Relaxed structures: Im-3m Fe(100) on Fm-3m Fe3Si(100)

2 cells of Fe(100) on 1 of Fe3Si(100), with [011] along [011]; the film is strained by −1.8% and −1.8% in the plane and +1.9% along its normal. The learned potential PET-MAD placed the film on the substrate, for up to three pairs of terminations. DFT then relaxed up to 6 Å on each side of the interface, with the rest of the substrate held and the rest of the film rigid, and the same atoms of each slab alone.

The interface (Fe33Si5), relaxed in r2SCAN+rVV10:
38
Lattice="3.9658 0 0 0 3.9658 0 0 0 40.32" pbc="T T F"
Si 0 0 7.356
Fe 1.983 1.983 7.356
Fe 1.983 0 8.758
Fe 0 1.983 8.758
Fe 0 0 10.16
Si 1.983 1.983 10.16
Fe 1.983 0 11.562
Fe 0 1.983 11.562
Si 0 0 12.964
Fe 1.983 1.983 12.964
Fe 1.983 0 14.367
Fe 0 1.983 14.367
Si 1.983 1.982 15.728
Fe 0 3.965 15.746
Fe 3.965 1.981 17.141
Fe 1.982 3.963 17.141
Fe 1.982 1.979 18.526
Si 3.965 3.962 18.554
Fe 3.965 1.978 19.965
Fe 1.982 3.961 19.965
Fe 1.982 1.978 21.383
Fe 3.965 3.96 21.359
Fe 3.965 1.977 22.823
Fe 1.982 3.96 22.823
Fe 1.982 1.977 24.286
Fe 3.965 3.96 24.287
Fe 3.965 1.977 25.738
Fe 1.982 3.96 25.738
Fe 1.982 1.977 27.197
Fe 3.965 3.96 27.197
Fe 3.965 1.977 28.653
Fe 1.982 3.96 28.653
Fe 1.982 1.977 30.108
Fe 3.965 3.96 30.108
Fe 3.965 1.977 31.563
Fe 1.982 3.96 31.563
Fe 1.982 1.977 33.019
Fe 3.965 3.96 33.019

The strained slab of Im-3m Fe(100) alone (Fe18), relaxed in r2SCAN+rVV10:
18
Lattice="3.9658 0 0 0 3.9658 0 0 0 25.6" pbc="T T F"
Fe 0.001 0.001 6.987
Fe 1.983 1.983 6.987
Fe 1.983 0.002 8.407
Fe 0 1.985 8.407
Fe 0 0.002 9.882
Fe 1.983 1.984 9.882
Fe 1.983 0.002 11.346
Fe 0 1.984 11.346
Fe 0 0.002 12.8
Fe 1.983 1.984 12.8
Fe 1.983 0.002 14.255
Fe 0 1.984 14.255
Fe 0 0.002 15.711
Fe 1.983 1.984 15.711
Fe 1.983 0.002 17.166
Fe 0 1.984 17.166
Fe 0 0.002 18.622
Fe 1.983 1.984 18.622
